Relaxed surfaces of SrCaYRuO6 (P21)

Miller indices refer to the conventional cell with roughly a = 5.7 Å, b = 5.8 Å, c = 9.8 Å, beta = 124.7°. A slab's termination, or an adsorbate's site, needn't be the most stable one. Unless it was free, the lattice is the bulk crystal's, which may come from another functional.

A (10-1) slab with OH added as an adsorbate (4 Ca, 1 H, 25 O, 4 Ru, 4 Sr and 4 Y atoms, net moment 0.7 μB), relaxed in r2SCAN with the first 12 atoms held:
42
Lattice="5.7962 0 0 0 8.0749 0 0 0 26.3449" pbc="T T F"
O 3.61 6.124 6.738
O 4.089 1.928 6.892
O 0.359 0.164 7.142
Sr 2.764 4.012 7.548
Ca 2.706 8.037 7.537
Y 5.496 6.151 7.579
Ru 5.7 1.908 7.779
O 0.026 3.908 7.829
O 1.746 1.862 8.614
O 1.685 6.434 9.023
O 4.978 1.681 9.475
O 4.55 6.548 9.476
O 3.107 4.221 9.99
Y 2.917 2.034 10.484
Sr 5.652 4.116 10.481
Ru 2.918 6.108 10.509
Ca 0.336 7.939 10.543
O 2.706 7.989 11.05
O 1.371 5.711 11.617
O 1.146 2.385 11.745
O 4.097 5.793 12.056
O 4.297 2.473 12.185
O 5.59 0.149 12.777
Ru 0.011 2.034 13.314
Sr 2.768 4.082 13.361
Y 0.082 6.104 13.402
Ca 3.262 8.055 13.37
O 0.208 3.905 13.849
O 1.665 1.614 14.217
O 2.018 6.386 14.461
O 4.656 1.727 14.73
O 4.635 6.266 15.172
O 2.91 4.117 15.925
Y 2.468 1.935 16.188
Ru 2.872 6.115 16.155
Sr 5.549 4.135 16.379
O 3.14 7.999 16.501
Ca 5.485 7.797 16.74
O 0.545 1.846 17
O 1.286 6.057 17.082
O 4.156 5.84 17.761
H 3.619 5.843 18.558

A (10-1) slab with O added as an adsorbate (4 Ca, 25 O, 4 Ru, 4 Sr and 4 Y atoms), relaxed in r2SCAN with the first 12 atoms held:
41
Lattice="5.7962 0 0 0 8.0749 0 0 0 26.3449" pbc="T T F"
O 3.61 6.124 6.738
O 4.089 1.928 6.892
O 0.359 0.164 7.142
Sr 2.764 4.012 7.548
Ca 2.706 8.037 7.537
Y 5.496 6.151 7.579
Ru 5.7 1.908 7.779
O 0.026 3.908 7.829
O 1.746 1.862 8.614
O 1.685 6.434 9.023
O 4.978 1.681 9.475
O 4.55 6.548 9.476
O 3.11 4.226 9.982
Y 2.931 2.043 10.466
Sr 5.665 4.092 10.498
Ru 2.917 6.109 10.503
Ca 0.337 7.935 10.541
O 2.706 7.99 11.029
O 1.366 5.714 11.626
O 1.237 2.397 11.832
O 4.112 5.764 12.035
O 4.285 2.429 12.212
O 5.629 0.166 12.806
Ca 3.225 0.223 13.301
Ru 0.035 2.043 13.35
Sr 2.759 4.059 13.346
Y 0.018 6.113 13.379
O 0.181 3.926 13.863
O 2.071 6.468 14.344
O 1.662 1.636 14.424
O 4.555 1.683 14.795
O 4.632 6.31 15.234
O 2.909 4.254 15.993
Ru 2.776 6.245 16.045
Y 2.803 2.017 16.268
Sr 5.669 4.197 16.32
Ca 5.56 0.108 16.372
O 3.206 7.972 16.684
O 1.169 6.243 16.944
O 0.762 2.07 17.166
O 5.125 2.09 17.535

A (10-1) slab with O added as an adsorbate (4 Ca, 25 O, 4 Ru, 4 Sr and 4 Y atoms), relaxed in r2SCAN with the first 12 atoms held:
41
Lattice="5.7962 0 0 0 8.0749 0 0 0 26.3449" pbc="T T F"
O 3.61 6.124 6.738
O 4.089 1.928 6.892
O 0.359 0.164 7.142
Sr 2.764 4.012 7.548
Ca 2.706 8.037 7.537
Y 5.496 6.151 7.579
Ru 5.7 1.908 7.779
O 0.026 3.908 7.829
O 1.746 1.862 8.614
O 1.685 6.434 9.023
O 4.978 1.681 9.475
O 4.55 6.548 9.476
O 3.105 4.217 9.986
Y 2.917 2.029 10.493
Sr 5.649 4.123 10.479
Ru 2.922 6.106 10.509
Ca 0.341 7.935 10.532
O 2.708 7.983 11.061
O 1.377 5.706 11.619
O 1.133 2.388 11.745
O 4.11 5.78 12.038
O 4.292 2.487 12.188
O 5.59 0.158 12.762
Ru 0.002 2.034 13.303
Sr 2.771 4.109 13.38
Y 0.088 6.113 13.395
Ca 3.269 8.005 13.428
O 0.183 3.91 13.842
O 1.648 1.618 14.213
O 2.02 6.359 14.491
O 4.661 1.714 14.736
O 4.525 6.347 15.049
O 2.833 4.113 15.947
Y 2.372 1.964 16.212
Sr 5.443 4.133 16.308
Ru 2.805 6.12 16.267
O 3.022 8.037 16.511
Ca 5.358 7.868 16.635
O 0.429 1.883 16.967
O 1.186 6.086 17.018
O 4.062 5.886 17.505

A (10-1) slab with O2H added as an adsorbate (4 Ca, 1 H, 26 O, 4 Ru, 4 Sr and 4 Y atoms, net moment 1 μB), relaxed in r2SCAN with the first 12 atoms held:
43
Lattice="5.7962 0 0 0 8.0749 0 0 0 26.3449" pbc="T T F"
O 3.61 6.124 6.738
O 4.089 1.928 6.892
O 0.359 0.164 7.142
Sr 2.764 4.012 7.548
Ca 2.706 8.037 7.537
Y 5.496 6.151 7.579
Ru 5.7 1.908 7.779
O 0.026 3.908 7.829
O 1.746 1.862 8.614
O 1.685 6.434 9.023
O 4.978 1.681 9.475
O 4.55 6.548 9.476
O 3.11 4.223 9.993
Y 2.924 2.03 10.477
Sr 5.659 4.094 10.487
Ru 2.92 6.112 10.503
Ca 0.328 7.938 10.556
O 2.697 7.985 11.045
O 1.369 5.709 11.627
O 1.201 2.393 11.799
O 4.107 5.787 12.042
O 4.265 2.43 12.224
O 5.601 0.16 12.815
Ca 3.223 0.131 13.347
Ru 0.02 2.039 13.34
Sr 2.741 4.079 13.268
Y 0.059 6.1 13.389
O 0.187 3.912 13.87
O 1.651 1.598 14.368
O 1.938 6.593 14.536
O 4.6 1.681 14.848
O 4.614 6.3 15.186
O 2.952 4.265 15.738
Ca 5.696 0.103 16.208
Y 2.653 2.04 16.229
Ru 2.868 6.165 16.177
Sr 5.568 4.108 16.355
O 3.265 7.932 16.629
O 0.789 1.993 17.098
O 1.319 6.037 17.056
O 3.985 5.565 17.805
O 3.575 4.292 18.359
H 2.727 4.519 18.767

A (10-1) slab with O2H added as an adsorbate (4 Ca, 1 H, 26 O, 4 Ru, 4 Sr and 4 Y atoms, net moment 0.9 μB), relaxed in r2SCAN with the first 12 atoms held:
43
Lattice="5.7962 0 0 0 8.0749 0 0 0 26.3449" pbc="T T F"
O 3.61 6.124 6.738
O 4.089 1.928 6.892
O 0.359 0.164 7.142
Sr 2.764 4.012 7.548
Ca 2.706 8.037 7.537
Y 5.496 6.151 7.579
Ru 5.7 1.908 7.779
O 0.026 3.908 7.829
O 1.746 1.862 8.614
O 1.685 6.434 9.023
O 4.978 1.681 9.475
O 4.55 6.548 9.476
O 3.112 4.225 9.984
Y 2.919 2.037 10.477
Sr 5.657 4.087 10.497
Ru 2.92 6.109 10.507
Ca 0.332 7.947 10.553
O 2.702 7.983 11.039
O 1.371 5.708 11.623
O 1.2 2.381 11.794
O 4.111 5.775 12.041
O 4.255 2.42 12.214
O 5.598 0.154 12.807
Ca 3.239 0.191 13.332
Ru 0.011 2.038 13.344
Sr 2.753 4.056 13.316
Y 0.06 6.107 13.379
O 0.176 3.918 13.843
O 1.631 1.597 14.366
O 2.062 6.515 14.441
O 4.578 1.705 14.824
O 4.62 6.29 15.192
O 2.843 4.223 15.807
Ru 2.839 6.17 16.122
Ca 5.561 0.118 16.325
Y 2.559 2.015 16.268
Sr 5.565 4.117 16.332
O 3.223 7.988 16.631
O 1.233 6.172 16.929
O 0.685 2.003 17.124
O 3.89 5.708 17.782
O 3.697 4.345 18.276
H 4.019 4.468 19.18

A (10-1) slab with O2H added as an adsorbate (4 Ca, 1 H, 26 O, 4 Ru, 4 Sr and 4 Y atoms, net moment 0.9 μB), relaxed in r2SCAN with the first 12 atoms held:
43
Lattice="5.7962 0 0 0 8.0749 0 0 0 26.3449" pbc="T T F"
O 3.61 6.124 6.738
O 4.089 1.928 6.892
O 0.359 0.164 7.142
Sr 2.764 4.012 7.548
Ca 2.706 8.037 7.537
Y 5.496 6.151 7.579
Ru 5.7 1.908 7.779
O 0.026 3.908 7.829
O 1.746 1.862 8.614
O 1.685 6.434 9.023
O 4.978 1.681 9.475
O 4.55 6.548 9.476
O 3.108 4.223 9.988
Y 2.916 2.042 10.484
Sr 5.657 4.096 10.491
Ru 2.92 6.11 10.504
Ca 0.336 7.941 10.537
O 2.705 7.99 11.03
O 1.37 5.711 11.623
O 1.192 2.407 11.795
O 4.11 5.777 12.044
O 4.258 2.437 12.217
O 5.612 0.159 12.793
Ca 3.255 0.139 13.329
Ru 0.008 2.039 13.338
Sr 2.754 4.068 13.328
Y 0.059 6.111 13.377
O 0.181 3.924 13.871
O 1.648 1.592 14.328
O 2.064 6.485 14.436
O 4.583 1.678 14.817
O 4.575 6.356 15.152
O 2.908 4.205 15.91
Ru 2.835 6.166 16.137
Y 2.552 2.001 16.222
Sr 5.567 4.127 16.346
Ca 5.574 0.094 16.362
O 3.161 8.01 16.716
O 1.198 6.169 16.879
O 0.673 2.021 17.085
O 3.92 5.699 17.733
H 3.746 7.477 18.214
O 4.392 6.775 18.514

A (10-1) slab (4 Ca, 24 O, 4 Ru, 4 Sr and 4 Y atoms), relaxed in r2SCAN with the first 12 atoms held:
40
Lattice="5.7962 0 0 0 8.0749 0 0 0 26.3449" pbc="T T F"
O 3.61 6.124 6.738
O 4.089 1.928 6.892
O 0.359 0.164 7.142
Sr 2.764 4.012 7.548
Ca 2.706 8.037 7.537
Y 5.496 6.151 7.579
Ru 5.7 1.908 7.779
O 0.026 3.908 7.829
O 1.746 1.862 8.614
O 1.685 6.434 9.023
O 4.978 1.681 9.475
O 4.55 6.548 9.476
O 3.105 4.224 9.987
Y 2.922 2.045 10.47
Sr 5.664 4.093 10.493
Ru 2.917 6.109 10.503
Ca 0.336 7.941 10.544
O 2.71 7.993 11.025
O 1.366 5.721 11.626
O 1.209 2.389 11.803
O 4.108 5.762 12.041
O 4.263 2.429 12.219
O 5.608 0.157 12.82
Ca 3.237 0.21 13.301
Ru 0.02 2.041 13.342
Sr 2.767 4.058 13.351
Y 0.025 6.105 13.376
O 0.208 3.927 13.857
O 1.653 1.604 14.367
O 2.079 6.474 14.37
O 4.584 1.717 14.822
O 4.644 6.288 15.232
O 2.924 4.242 16.016
Ru 2.801 6.242 16.066
Ca 5.603 0.113 16.309
Y 2.598 1.998 16.265
Sr 5.661 4.137 16.294
O 3.256 7.987 16.701
O 1.191 6.22 16.953
O 0.711 2.026 17.107
